Relaxed point defects in ZnPAlSe (P3m1)

Each is one defect in a periodic cell, named by the atoms that it adds and removes. Nearby atoms may have rearranged, and its site needn't be the most stable one. Unless it was free, the lattice is the bulk crystal's, which may come from another functional.

One Se vacancy (Al14P14Se13Zn14, charge +2), relaxed in r2SCAN+rVV10:
55
Lattice="-7.8169 -6.7697 0 -9.7711 3.3848 0 0 0 -12.9135" pbc="T T T"
Zn -11.712 -4.533 -12.872
Zn -5.86 -1.124 -12.874
Zn -1.993 -1.123 -12.872
Zn -8.205 -4.292 -12.755
Zn -13.286 -0.913 -12.752
Zn -7.816 1.801 -12.761
P -11.721 -4.513 -10.566
P -9.767 -1.125 -10.598
P -5.861 -1.123 -10.567
P -1.957 -1.128 -10.568
P -7.825 -4.508 -10.531
P -13.666 -1.123 -10.527
P -7.817 2.247 -10.536
Al -15.631 -2.252 -9.867
Al -9.787 -5.649 -9.821
Al -11.696 -2.262 -9.83
Al -7.816 -2.226 -9.83
Al -3.91 -2.229 -9.82
Al -9.792 1.12 -9.829
Al -5.841 1.126 -9.822
P -9.788 -5.646 -7.425
P -15.641 -2.254 -7.422
P -11.717 -2.262 -7.434
P -7.826 -2.235 -7.431
P -3.916 -2.244 -7.426
P -9.791 1.12 -7.431
P -5.861 1.125 -7.425
Al -7.849 -4.496 -6.766
Al -13.658 -1.12 -6.766
Al -7.827 2.223 -6.76
Al -11.734 -4.516 -6.728
Al -9.779 -1.132 -6.719
Al -5.869 -1.131 -6.725
Al -1.961 -1.132 -6.726
Se -11.72 -4.513 -4.279
Se -7.875 -4.47 -4.293
Se -13.611 -1.092 -4.292
Se -9.767 -1.126 -4.27
Se -5.863 -1.125 -4.277
Se -1.961 -1.121 -4.277
Se -7.821 2.176 -4.286
Zn -15.629 -2.256 -4.105
Zn -9.787 -5.652 -3.367
Zn -11.691 -2.278 -3.364
Zn -7.805 -2.222 -3.36
Zn -3.915 -2.223 -3.368
Zn -9.81 1.12 -3.363
Zn -5.825 1.122 -3.366
Se -9.767 -5.667 -0.982
Se -11.727 -2.291 -0.98
Se -3.947 -2.26 -0.98
Se -7.8 -2.237 -0.974
Se -5.832 1.147 -0.977
Se -9.812 1.173 -0.979
Zn -9.779 -1.109 -0.013

One Se vacancy (Al14P14Se13Zn14, charge -2), loosely relaxed in r2SCAN+rVV10:
55
Lattice="-7.8169 -6.7697 0 -9.7711 3.3848 0 0 0 -12.9135" pbc="T T T"
Zn -11.728 -4.524 -12.904
Zn -7.82 -4.491 -12.902
Zn -13.671 -1.117 -12.9
Zn -1.933 -1.123 -12.906
Zn -7.813 2.261 -12.907
P -9.782 -1.095 -10.661
P -5.854 -1.089 -10.656
P -11.714 -4.483 -10.556
P -7.815 -4.454 -10.573
P -13.684 -1.093 -10.552
P -1.943 -1.085 -10.554
P -7.809 2.303 -10.551
Al -7.817 -2.175 -9.902
Al -9.741 -5.581 -9.79
Al -15.657 -2.192 -9.787
Al -11.719 -2.214 -9.834
Al -3.912 -2.207 -9.836
Al -9.761 1.152 -9.845
Al -5.854 1.159 -9.832
P -7.835 -2.084 -7.546
P -9.711 -5.537 -7.369
P -11.754 -2.198 -7.41
P -3.911 -2.188 -7.413
P -15.708 -2.148 -7.363
P -9.774 1.191 -7.423
P -5.847 1.212 -7.406
Al -9.796 -1.07 -6.687
Al -5.878 -1.059 -6.691
Al -1.945 -1.051 -6.68
Al -7.822 2.332 -6.675
Al -11.69 -4.468 -6.64
Al -13.722 -1.08 -6.645
Al -7.829 -4.232 -6.507
Se -9.76 -1.28 -4.269
Se -5.968 -1.231 -4.275
Se -11.477 -4.624 -4.21
Zn -7.837 -3.196 -4.163
Se -13.92 -1.201 -4.212
Se -1.905 -1.138 -4.242
Se -7.739 2.269 -4.241
Zn -11.849 -2.311 -3.419
Zn -3.92 -2.278 -3.405
Zn -9.687 1.012 -3.408
Zn -5.736 1.07 -3.382
Zn -9.012 -5.631 -3.278
Zn -6.556 -5.64 -3.27
Se -7.822 -2.371 -1.224
Se -11.752 -2.268 -0.99
Se -3.885 -2.249 -0.979
Se -9.754 1.105 -0.983
Se -5.859 1.112 -0.969
Se -9.779 -5.642 -0.929
Se -15.614 -2.257 -0.909
Zn -9.693 -1.218 -0.117
Zn -5.953 -1.214 -0.112

One Se vacancy (Al14P14Se13Zn14, charge -1, atomic moments summing to 0.5 μB), relaxed in r2SCAN+rVV10:
55
Lattice="-7.8169 -6.7697 0 -9.7711 3.3848 0 0 0 -12.9135" pbc="T T T"
Zn -7.824 -4.486 -12.9
P -11.71 -4.503 -10.57
P -7.814 -4.475 -10.575
P -13.688 -1.109 -10.567
P -9.771 -1.118 -10.644
P -5.867 -1.111 -10.633
P -1.941 -1.094 -10.568
P -7.812 2.294 -10.563
Al -7.819 -2.215 -9.868
Al -3.908 -2.222 -9.851
Al -9.762 1.139 -9.855
Al -9.741 -5.598 -9.803
Al -15.654 -2.207 -9.798
Al -11.722 -2.233 -9.849
Al -5.856 1.148 -9.847
P -7.83 -2.145 -7.475
P -9.725 -5.564 -7.369
P -15.695 -2.172 -7.36
P -11.752 -2.219 -7.421
P -3.907 -2.201 -7.424
P -9.77 1.168 -7.427
P -5.856 1.187 -7.414
Al -11.706 -4.484 -6.661
Al -13.709 -1.086 -6.67
Al -9.801 -1.091 -6.693
Al -5.866 -1.078 -6.692
Al -1.94 -1.077 -6.688
Al -7.823 2.309 -6.681
Al -7.834 -4.322 -6.521
Se -9.757 -1.286 -4.267
Se -5.958 -1.242 -4.267
Se -11.528 -4.621 -4.221
Se -13.871 -1.145 -4.225
Se -1.865 -1.083 -4.245
Se -7.773 2.325 -4.239
Zn -7.837 -3.063 -3.872
Zn -9.14 -5.507 -3.373
Zn -6.426 -5.497 -3.358
Zn -11.84 -2.316 -3.396
Zn -3.88 -2.225 -3.38
Zn -9.682 1.019 -3.385
Zn -5.796 1.074 -3.36
Se -7.816 -2.358 -1.208
Se -9.75 -5.631 -0.99
Se -11.757 -2.268 -0.982
Se -15.653 -2.25 -0.966
Se -3.881 -2.246 -0.969
Se -9.753 1.093 -0.974
Se -5.864 1.107 -0.96
Zn -9.705 -1.219 -0.098
Zn -5.934 -1.208 -0.085
Zn -11.718 -4.531 -0.01
Zn -13.699 -1.126 -0.004
Zn -1.923 -1.109 -0.007
Zn -7.819 2.267 -0.006

One P vacancy (Al14P13Se14Zn14, charge +3), relaxed in r2SCAN+rVV10:
55
Lattice="-7.8169 -6.7697 0 -9.7711 3.3848 0 0 0 -12.9135" pbc="T T T"
P -11.753 -4.471 -10.628
P -1.963 -1.168 -10.626
P -13.623 -1.121 -10.624
P -9.802 -1.099 -10.624
P -5.8 -1.144 -10.628
P -7.836 2.203 -10.625
Al -3.902 -2.295 -9.779
Al -11.691 -2.244 -9.785
Al -9.797 1.148 -9.781
Al -5.857 1.118 -9.848
Al -10.246 -5.909 -9.679
Al -15.148 -2.539 -9.676
Al -7.808 -1.71 -9.677
P -9.798 -5.656 -7.409
P -15.619 -2.272 -7.411
P -11.727 -2.259 -7.41
P -3.909 -2.264 -7.405
P -7.819 -2.243 -7.41
P -9.777 1.124 -7.407
P -5.865 1.123 -7.442
Al -7.822 -4.525 -6.754
Al -11.756 -4.507 -6.673
Al -1.956 -1.162 -6.664
Al -13.663 -1.126 -6.666
Al -9.796 -1.128 -6.669
Al -5.841 -1.123 -6.674
Al -7.819 2.218 -6.674
Se -11.736 -4.508 -4.258
Se -7.808 -4.513 -4.309
Se -13.67 -1.122 -4.252
Se -9.774 -1.13 -4.253
Se -5.844 -1.124 -4.259
Se -1.941 -1.139 -4.25
Se -7.813 2.242 -4.259
Zn -9.785 -5.645 -3.396
Zn -15.609 -2.267 -3.384
Zn -7.805 -2.237 -3.388
Zn -11.722 -2.256 -3.347
Zn -3.895 -2.254 -3.349
Zn -9.759 1.122 -3.343
Zn -5.859 1.128 -3.347
Se -9.837 -5.671 -0.981
Se -15.575 -2.289 -0.968
Se -11.718 -2.26 -0.964
Se -3.911 -2.263 -0.965
Se -7.815 -2.182 -0.971
Se -9.782 1.138 -0.959
Se -5.87 1.13 -0.966
Zn -7.825 -4.512 -0.724
Zn -11.764 -4.501 -0.052
Zn -1.966 -1.162 -0.051
Zn -9.804 -1.111 -0.052
Zn -5.825 -1.115 -0.052
Zn -13.647 -1.118 -0.049
Zn -7.825 2.216 -0.049

One P vacancy (Al14P13Se14Zn14, charge -3), loosely relaxed in r2SCAN+rVV10:
55
Lattice="-7.8169 -6.7697 0 -9.7711 3.3848 0 0 0 -12.9135" pbc="T T T"
Zn -11.725 -4.528 -12.896
Zn -9.806 -1.147 -12.897
Zn -5.873 -1.136 -12.909
Zn -1.968 -1.144 -12.88
Zn -7.844 2.217 -12.898
Zn -13.761 -1.176 -12.792
P -11.747 -4.519 -10.567
P -7.856 -4.518 -10.62
P -9.837 -1.14 -10.564
P -5.886 -1.148 -10.58
P -7.845 2.248 -10.585
P -13.821 -1.197 -10.453
P -1.986 -1.155 -10.55
Al -9.776 -5.638 -9.814
Al -11.806 -2.255 -9.769
Al -7.861 -2.26 -9.827
Al -3.946 -2.298 -9.761
Al -9.774 1.123 -9.794
Al -5.883 1.119 -9.828
Al -15.825 -2.328 -9.498
P -9.536 -5.587 -7.432
P -3.909 -2.338 -7.374
P -11.879 -2.19 -7.374
P -7.841 -2.201 -7.441
P -9.645 1.238 -7.405
P -5.755 1.151 -7.444
Al -7.144 -4.557 -7.165
Al -15.37 -4.011 -7.03
Al -11.58 -4.482 -6.794
Al -9.819 -1.056 -6.768
Al -5.838 -1.109 -6.791
Al -1.923 -1.111 -6.8
Al -14.254 -1.432 -6.68
Se -7.738 -4.536 -4.393
Se -11.674 -4.515 -4.293
Se -9.758 -1.13 -4.283
Se -5.845 -1.119 -4.291
Se -1.94 -1.132 -4.296
Se -7.784 2.286 -4.346
Se -13.67 -1.126 -4.213
Zn -9.669 -5.615 -3.415
Zn -7.789 -2.332 -3.418
Zn -9.7 1.158 -3.401
Zn -5.873 1.163 -3.401
Zn -15.632 -2.263 -3.327
Zn -11.723 -2.253 -3.348
Zn -3.889 -2.258 -3.344
Se -9.799 -5.662 -0.999
Se -7.84 -2.248 -0.996
Se -9.802 1.11 -0.984
Se -5.868 1.129 -0.983
Se -15.677 -2.277 -0.929
Se -11.777 -2.26 -0.933
Se -3.92 -2.293 -0.926
Zn -7.872 -4.509 -0.008

One P vacancy (Al14P13Se14Zn14, charge +1), loosely relaxed in r2SCAN+rVV10:
55
Lattice="-7.8169 -6.7697 0 -9.7711 3.3848 0 0 0 -12.9135" pbc="T T T"
Zn -11.768 -4.498 -12.898
Zn -1.931 -1.167 -12.9
Zn -13.656 -1.08 -12.904
Zn -9.844 -1.13 -12.902
Zn -5.814 -1.114 -12.901
Zn -7.826 2.201 -12.901
P -11.675 -4.526 -10.576
P -9.785 -1.182 -10.576
P -5.872 -1.16 -10.576
P -13.734 -1.088 -10.578
P -1.905 -1.084 -10.576
P -7.811 2.284 -10.58
Al -9.684 -5.591 -9.831
Al -7.824 -2.356 -9.831
Al -11.774 -2.259 -9.838
Al -15.702 -2.218 -9.82
Al -3.887 -2.216 -9.83
Al -9.747 1.104 -9.832
Al -5.851 1.114 -9.822
P -9.753 -5.633 -7.432
P -11.75 -2.262 -7.434
P -7.818 -2.296 -7.431
P -15.661 -2.24 -7.421
P -3.899 -2.245 -7.428
P -9.761 1.099 -7.426
P -5.862 1.12 -7.422
Al -11.725 -4.521 -6.734
Al -7.826 -4.526 -6.652
Al -9.782 -1.162 -6.737
Al -13.689 -1.123 -6.731
Al -5.864 -1.143 -6.73
Al -1.934 -1.138 -6.735
Al -7.821 2.25 -6.734
Se -11.721 -4.523 -4.288
Se -13.674 -1.133 -4.284
Se -9.768 -1.132 -4.288
Se -5.858 -1.136 -4.283
Se -1.942 -1.133 -4.289
Se -7.805 2.255 -4.285
Se -7.809 -4.513 -4.216
Zn -9.782 -5.653 -3.358
Zn -11.722 -2.262 -3.367
Zn -3.891 -2.256 -3.369
Zn -9.758 1.122 -3.364
Zn -5.852 1.122 -3.362
Zn -15.607 -2.262 -3.338
Zn -7.814 -2.235 -3.339
Se -9.827 -5.666 -0.954
Se -11.754 -2.263 -0.976
Se -3.893 -2.234 -0.975
Se -9.769 1.112 -0.97
Se -5.87 1.128 -0.964
Se -15.581 -2.283 -0.935
Se -7.824 -2.187 -0.933
Zn -7.825 -4.512 -0.47

One P vacancy (Al14P13Se14Zn14, charge -1), loosely relaxed in r2SCAN+rVV10:
55
Lattice="-7.8169 -6.7697 0 -9.7711 3.3848 0 0 0 -12.9135" pbc="T T T"
Zn -1.971 -1.129 -12.91
Zn -13.757 -1.137 -12.838
Zn -7.833 2.339 -12.788
P -7.962 -4.412 -10.655
P -11.783 -4.468 -10.599
P -5.897 -1.083 -10.584
P -2.005 -1.119 -10.571
P -9.844 -1.044 -10.578
P -13.805 -1.129 -10.488
P -7.862 2.412 -10.424
Al -9.854 -5.623 -9.868
Al -7.885 -2.161 -9.866
Al -11.779 -2.217 -9.822
Al -3.957 -2.249 -9.789
Al -9.793 1.205 -9.777
Al -5.898 1.183 -9.81
Al -15.871 -2.044 -9.622
P -9.707 -5.743 -7.478
P -7.814 -2.226 -7.472
P -3.925 -2.524 -7.391
P -11.684 -2.257 -7.423
P -5.733 1.06 -7.42
P -9.597 1.27 -7.375
Al -7.558 -4.614 -7.305
Al -11.598 -4.537 -6.752
Al -13.898 -1.647 -6.739
Al -1.939 -1.254 -6.742
Al -5.796 -1.212 -6.748
Al -9.721 -1.037 -6.725
Al -7.44 2.542 -6.655
Se -7.704 -4.575 -4.541
Se -11.66 -4.534 -4.277
Se -13.697 -1.192 -4.281
Se -9.746 -1.153 -4.271
Se -1.946 -1.181 -4.277
Se -5.841 -1.13 -4.279
Se -7.77 2.223 -4.217
Zn -9.634 -5.64 -3.46
Zn -7.776 -2.374 -3.451
Zn -3.914 -2.306 -3.361
Zn -15.657 -2.274 -3.324
Zn -11.726 -2.269 -3.346
Zn -9.742 1.102 -3.329
Zn -5.81 1.128 -3.308
Se -9.797 -5.643 -1.041
Se -3.919 -2.271 -0.954
Se -7.839 -2.224 -1.032
Se -15.688 -2.226 -0.936
Se -11.767 -2.22 -0.941
Se -9.755 1.171 -0.927
Se -5.902 1.161 -0.911
Zn -7.896 -4.468 -0.059
Zn -11.728 -4.503 -0.02
Zn -9.789 -1.099 -0.004
Zn -5.871 -1.129 -0.005

One P vacancy (Al14P13Se14Zn14, charge -2, atomic moments summing to 0.4 μB), loosely relaxed in r2SCAN+rVV10:
55
Lattice="-7.8169 -6.7697 0 -9.7711 3.3848 0 0 0 -12.9135" pbc="T T T"
Zn -11.722 -4.514 -12.908
Zn -13.728 -1.145 -12.857
Zn -9.803 -1.126 -12.905
Zn -1.969 -1.137 -12.9
Zn -7.825 2.284 -12.839
P -11.738 -4.492 -10.576
P -7.865 -4.461 -10.61
P -9.823 -1.088 -10.568
P -5.88 -1.106 -10.589
P -1.981 -1.123 -10.564
P -13.757 -1.132 -10.525
P -7.831 2.337 -10.499
Al -9.779 -5.623 -9.83
Al -3.938 -2.255 -9.782
Al -11.776 -2.232 -9.795
Al -7.856 -2.201 -9.84
Al -9.771 1.173 -9.789
Al -5.869 1.154 -9.814
Al -15.751 -2.154 -9.604
P -7.85 -2.188 -7.45
P -9.565 -5.646 -7.442
P -3.928 -2.446 -7.398
P -11.874 -2.21 -7.403
P -5.714 1.087 -7.426
P -9.63 1.248 -7.391
Al -7.311 -4.525 -7.112
Al -11.569 -4.494 -6.782
Al -14.292 -1.612 -6.83
Al -5.812 -1.169 -6.77
Al -1.943 -1.176 -6.769
Al -7.493 2.558 -6.754
Al -9.827 -1.053 -6.75
Se -7.744 -4.55 -4.416
Se -11.675 -4.533 -4.293
Se -13.719 -1.179 -4.325
Se -1.96 -1.152 -4.283
Se -9.782 -1.144 -4.28
Se -5.862 -1.138 -4.286
Se -7.789 2.228 -4.246
Zn -9.675 -5.625 -3.41
Zn -11.769 -2.261 -3.377
Zn -7.811 -2.341 -3.419
Zn -3.921 -2.321 -3.386
Zn -9.754 1.118 -3.355
Zn -5.834 1.126 -3.352
Zn -15.636 -2.266 -3.325
Se -9.783 -5.644 -0.995
Se -3.916 -2.275 -0.968
Se -11.762 -2.249 -0.962
Se -7.84 -2.232 -1.001
Se -15.67 -2.247 -0.932
Se -9.77 1.142 -0.945
Se -5.877 1.145 -0.944
Zn -7.859 -4.482 -0.014
Zn -5.866 -1.133 -0.005

One P vacancy (Al14P13Se14Zn14, charge -4, atomic moments summing to 0.3 μB), loosely relaxed in r2SCAN+rVV10:
55
Lattice="-7.8169 -6.7697 0 -9.7711 3.3848 0 0 0 -12.9135" pbc="T T T"
Zn -11.728 -4.521 -12.885
Zn -7.84 -4.509 -12.896
Zn -9.789 -1.145 -12.881
Zn -5.868 -1.132 -12.89
Zn -1.967 -1.139 -12.877
Zn -7.836 2.224 -12.886
Zn -13.726 -1.157 -12.825
P -11.737 -4.517 -10.559
P -7.813 -4.528 -10.591
P -9.798 -1.133 -10.553
P -5.871 -1.138 -10.564
P -1.966 -1.141 -10.552
P -7.827 2.275 -10.578
P -13.771 -1.174 -10.501
Al -9.758 -5.627 -9.793
Al -7.834 -2.276 -9.794
Al -3.921 -2.287 -9.765
Al -11.775 -2.244 -9.772
Al -9.753 1.137 -9.781
Al -5.889 1.134 -9.796
Al -15.727 -2.296 -9.433
P -9.62 -5.594 -7.415
P -7.824 -2.279 -7.418
P -3.917 -2.328 -7.387
P -11.833 -2.208 -7.388
P -9.673 1.209 -7.401
P -5.873 1.18 -7.418
Al -7.153 -4.756 -7.106
Al -15.528 -3.876 -7.048
Al -14.262 -1.462 -6.862
Al -11.663 -4.506 -6.814
Al -9.788 -1.097 -6.797
Al -5.862 -1.106 -6.818
Al -1.944 -1.124 -6.818
Se -11.691 -4.524 -4.292
Se -7.761 -4.524 -4.346
Se -13.68 -1.13 -4.273
Se -9.765 -1.126 -4.288
Se -5.849 -1.119 -4.296
Se -1.942 -1.126 -4.296
Se -7.798 2.286 -4.319
Zn -9.684 -5.613 -3.401
Zn -7.8 -2.314 -3.409
Zn -3.891 -2.278 -3.375
Zn -11.743 -2.247 -3.377
Zn -9.706 1.158 -3.398
Zn -5.887 1.158 -3.399
Zn -15.625 -2.252 -3.342
Se -9.788 -5.649 -0.978
Se -11.752 -2.259 -0.952
Se -7.829 -2.244 -0.982
Se -9.799 1.112 -0.975
Se -5.863 1.128 -0.976
Se -15.654 -2.272 -0.935
Se -3.917 -2.275 -0.946

One Zn vacancy (Al14P14Se14Zn13, charge -2), relaxed in r2SCAN+rVV10:
55
Lattice="-7.8169 -6.7697 0 -9.7711 3.3848 0 0 0 -12.9135" pbc="T T T"
P -11.725 -4.516 -10.597
P -7.814 -4.516 -10.588
P -13.681 -1.132 -10.589
P -9.768 -1.13 -10.587
P -5.86 -1.132 -10.598
P -1.952 -1.13 -10.596
P -7.814 2.26 -10.582
Al -9.766 -5.635 -9.847
Al -15.631 -2.251 -9.826
Al -11.728 -2.252 -9.847
Al -7.813 -2.26 -9.845
Al -3.905 -2.26 -9.848
Al -9.763 1.135 -9.845
Al -5.865 1.131 -9.847
P -9.772 -5.639 -7.431
P -15.638 -2.255 -7.434
P -11.732 -2.255 -7.432
P -7.823 -2.257 -7.43
P -3.913 -2.262 -7.432
P -9.773 1.134 -7.431
P -5.868 1.131 -7.431
Al -11.727 -4.519 -6.696
Al -9.777 -1.13 -6.701
Al -5.867 -1.131 -6.699
Al -1.962 -1.133 -6.696
Al -7.82 -4.517 -6.635
Al -13.685 -1.135 -6.635
Al -7.819 2.255 -6.636
Se -7.673 -4.584 -4.252
Se -11.715 -4.506 -4.26
Se -13.812 -1.198 -4.252
Se -9.766 -1.114 -4.264
Se -5.864 -1.119 -4.265
Se -1.959 -1.121 -4.261
Se -7.8 2.42 -4.251
Zn -9.68 -5.571 -3.39
Zn -7.821 -2.351 -3.392
Zn -3.902 -2.348 -3.391
Zn -11.803 -2.182 -3.393
Zn -9.669 1.193 -3.395
Zn -5.942 1.176 -3.383
Se -15.642 -2.262 -1.115
Se -9.761 -5.629 -0.973
Se -7.825 -2.275 -0.972
Se -3.907 -2.278 -0.972
Se -11.74 -2.239 -0.974
Se -9.757 1.133 -0.977
Se -5.886 1.141 -0.967
Zn -7.714 -4.582 -0.022
Zn -11.726 -4.517 -0.039
Zn -13.799 -1.205 -0.025
Zn -9.772 -1.13 -0.026
Zn -5.865 -1.131 -0.04
Zn -1.96 -1.138 -0.039
Zn -7.827 2.38 -0.015

One Al vacancy (Al13P14Se14Zn14, charge -3), relaxed in r2SCAN+rVV10:
55
Lattice="-7.8169 -6.7697 0 -9.7711 3.3848 0 0 0 -12.9135" pbc="T T T"
Zn -11.721 -4.517 -12.9
Zn -7.828 -4.505 -12.862
Zn -13.691 -1.13 -12.903
Zn -9.771 -1.12 -12.903
Zn -5.866 -1.13 -12.898
Zn -1.963 -1.135 -12.9
Zn -7.817 2.262 -12.898
P -11.72 -4.51 -10.573
P -7.814 -4.511 -10.55
P -13.682 -1.128 -10.576
P -9.763 -1.129 -10.577
P -5.859 -1.13 -10.572
P -1.952 -1.12 -10.574
P -7.816 2.259 -10.572
Al -3.901 -2.253 -9.811
Al -11.722 -2.246 -9.814
Al -9.772 1.132 -9.813
Al -5.858 1.134 -9.809
Al -9.768 -5.631 -9.728
Al -15.63 -2.252 -9.73
Al -7.813 -2.251 -9.731
P -9.705 -5.592 -7.394
P -7.824 -2.33 -7.397
P -3.932 -2.302 -7.411
P -15.71 -2.22 -7.397
P -11.681 -2.246 -7.414
P -5.866 1.128 -7.41
P -9.811 1.174 -7.414
Al -11.663 -4.566 -6.8
Al -13.733 -1.23 -6.802
Al -5.944 -1.166 -6.8
Al -9.676 -1.12 -6.798
Al -2.021 -1.038 -6.8
Al -7.811 2.335 -6.803
Se -7.81 -4.514 -4.432
Se -11.706 -4.528 -4.295
Se -13.693 -1.147 -4.301
Se -9.746 -1.133 -4.298
Se -5.878 -1.132 -4.298
Se -1.957 -1.108 -4.3
Se -7.808 2.278 -4.3
Zn -9.646 -5.572 -3.381
Zn -7.806 -2.392 -3.379
Zn -11.722 -2.254 -3.406
Zn -3.9 -2.256 -3.413
Zn -15.746 -2.189 -3.376
Zn -9.762 1.13 -3.41
Zn -5.86 1.133 -3.394
Se -9.772 -5.64 -0.963
Se -3.914 -2.253 -0.991
Se -15.643 -2.249 -0.96
Se -11.727 -2.249 -0.985
Se -7.82 -2.248 -0.964
Se -9.773 1.14 -0.989
Se -5.865 1.135 -0.978

One Al vacancy (Al13P14Se14Zn14, charge -2, atomic moments summing to 0.5 μB), relaxed in r2SCAN+rVV10:
55
Lattice="-7.8169 -6.7697 0 -9.7711 3.3848 0 0 0 -12.9135" pbc="T T T"
Zn -11.722 -4.511 -12.909
Zn -7.821 -4.499 -12.889
Zn -13.697 -1.128 -12.906
Zn -9.771 -1.123 -12.911
Zn -5.869 -1.131 -12.905
Zn -1.96 -1.138 -12.909
Zn -7.813 2.26 -12.905
P -11.723 -4.504 -10.576
P -7.796 -4.495 -10.574
P -13.69 -1.128 -10.575
P -9.772 -1.129 -10.583
P -5.866 -1.13 -10.575
P -1.952 -1.131 -10.576
P -7.81 2.252 -10.577
Al -9.745 -5.624 -9.835
Al -15.638 -2.263 -9.762
Al -3.911 -2.251 -9.82
Al -11.729 -2.24 -9.821
Al -9.765 1.127 -9.826
Al -5.852 1.128 -9.818
Al -7.825 -2.239 -9.745
P -9.784 -5.641 -7.468
P -7.844 -2.338 -7.407
P -3.924 -2.268 -7.414
P -15.727 -2.243 -7.416
P -11.715 -2.212 -7.416
P -5.815 1.111 -7.412
P -9.766 1.163 -7.421
Al -13.761 -1.181 -6.764
Al -5.948 -1.176 -6.767
Al -9.688 -1.118 -6.777
Al -7.775 2.316 -6.777
Al -11.678 -4.482 -6.727
Al -1.958 -1.098 -6.737
Se -7.814 -4.523 -4.457
Se -11.696 -4.524 -4.269
Se -13.697 -1.144 -4.291
Se -9.749 -1.135 -4.294
Se -5.885 -1.134 -4.289
Se -1.951 -1.11 -4.276
Se -7.802 2.279 -4.296
Zn -9.631 -5.57 -3.36
Zn -7.815 -2.405 -3.383
Zn -3.912 -2.256 -3.396
Zn -15.753 -2.19 -3.373
Zn -11.721 -2.244 -3.387
Zn -9.75 1.121 -3.394
Zn -5.862 1.129 -3.38
Se -9.77 -5.639 -0.956
Se -15.643 -2.251 -0.965
Se -3.915 -2.252 -0.983
Se -11.732 -2.245 -0.976
Se -7.821 -2.246 -0.973
Se -9.769 1.138 -0.983
Se -5.86 1.134 -0.972

One interstitial Se atom (Al14P14Se15Zn14, charge -2), loosely relaxed in r2SCAN+rVV10:
57
Lattice="-7.8169 -6.7697 0 -9.7711 3.3848 0 0 0 -12.9135" pbc="T T T"
Zn -5.865 -1.129 -12.828
P -11.727 -4.51 -10.599
P -7.806 -4.514 -10.636
P -13.666 -1.125 -10.617
P -9.77 -1.146 -10.627
P -1.95 -1.13 -10.636
P -7.807 2.25 -10.642
P -5.858 -1.137 -10.517
Al -9.769 -5.633 -9.884
Al -15.614 -2.252 -9.889
Al -11.721 -2.252 -9.859
Al -9.764 1.114 -9.897
Al -7.824 -2.275 -9.822
Al -3.88 -2.252 -9.822
Al -5.868 1.141 -9.826
P -9.813 -5.617 -7.515
P -11.726 -2.254 -7.459
P -15.582 -2.232 -7.526
P -9.762 1.075 -7.534
P -7.809 -2.323 -7.419
P -3.85 -2.21 -7.418
P -5.919 1.146 -7.427
Al -11.749 -4.531 -6.793
Al -13.683 -1.103 -6.789
Al -9.748 -1.141 -6.783
Al -5.864 -1.137 -6.759
Al -7.817 -4.622 -6.578
Al -1.863 -1.079 -6.577
Al -7.884 2.289 -6.573
Se -9.714 3.346 -5.299
Se -11.537 -4.49 -4.345
Se -13.798 -1.298 -4.338
Se -5.894 -1.153 -4.303
Se -9.92 -0.923 -4.338
Se -7.85 -4.051 -4.118
Se -2.389 -1.276 -4.098
Se -7.378 1.983 -4.099
Zn -15.826 -2.417 -3.489
Zn -9.803 1.387 -3.495
Zn -9.602 -5.685 -3.441
Zn -11.753 -2.25 -3.426
Zn -4.203 -2.526 -3.272
Zn -7.97 -1.854 -3.279
Zn -5.436 0.983 -3.257
Se -15.659 -2.267 -1.051
Se -9.753 -5.639 -1.014
Se -11.736 -2.255 -1.025
Se -9.778 1.164 -1.049
Se -3.971 -2.3 -0.908
Se -7.832 -2.171 -0.914
Se -5.779 1.105 -0.898
Zn -7.817 -4.499 -0.056
Zn -1.962 -1.137 -0.055
Zn -7.81 2.254 -0.064
Zn -11.673 -4.495 -0.002
Zn -13.704 -1.179 -0.026
Zn -9.819 -1.086 -0.034

One interstitial Se atom (Al14P14Se15Zn14, charge -1, atomic moments summing to 0.6 μB), loosely relaxed in r2SCAN+rVV10:
57
Lattice="-7.8169 -6.7697 0 -9.7711 3.3848 0 0 0 -12.9135" pbc="T T T"
Zn -5.872 -1.138 -12.838
P -11.75 -4.475 -10.614
P -7.811 -4.492 -10.615
P -13.65 -1.096 -10.613
P -9.764 -1.103 -10.584
P -1.959 -1.102 -10.626
P -7.808 2.278 -10.63
P -5.864 -1.113 -10.529
Al -9.797 -5.599 -9.92
Al -15.597 -2.221 -9.918
Al -11.72 -2.227 -9.855
Al -9.767 1.176 -9.892
Al -7.818 -2.249 -9.823
Al -3.892 -2.229 -9.842
Al -5.871 1.159 -9.839
P -9.883 -5.57 -7.563
P -15.52 -2.193 -7.561
P -11.72 -2.219 -7.453
P -9.773 1.107 -7.489
P -7.816 -2.311 -7.419
P -3.897 -2.199 -7.436
P -5.903 1.14 -7.432
Al -11.773 -4.484 -6.781
Al -13.655 -1.071 -6.78
Al -9.744 -1.142 -6.752
Al -7.816 -4.647 -6.727
Al -5.886 -1.134 -6.742
Al -1.982 -1.04 -6.645
Al -7.8 2.331 -6.648
Se -9.771 3.297 -5.57
Se -11.6 -4.518 -4.326
Se -13.73 -1.238 -4.325
Se -5.905 -1.175 -4.288
Se -9.831 -1.043 -4.309
Se -7.792 -4.343 -4.164
Se -2.295 -1.3 -4.105
Se -7.487 2.053 -4.117
Zn -9.707 -5.737 -3.38
Zn -15.651 -2.393 -3.372
Zn -11.731 -2.267 -3.405
Zn -9.784 1.259 -3.442
Zn -7.907 -2.077 -3.281
Zn -5.564 1.006 -3.25
Zn -4.147 -2.468 -3.237
Se -9.773 -5.633 -0.978
Se -15.636 -2.256 -0.975
Se -11.724 -2.246 -1.014
Se -9.777 1.149 -1.014
Se -3.962 -2.289 -0.886
Se -7.842 -2.206 -0.912
Se -5.806 1.099 -0.894
Zn -11.712 -4.481 -0.01
Zn -7.826 -4.504 -0.027
Zn -13.668 -1.164 -0.007
Zn -9.813 -1.088 -0.002
Zn -1.962 -1.137 -0.041
Zn -7.811 2.245 -0.045
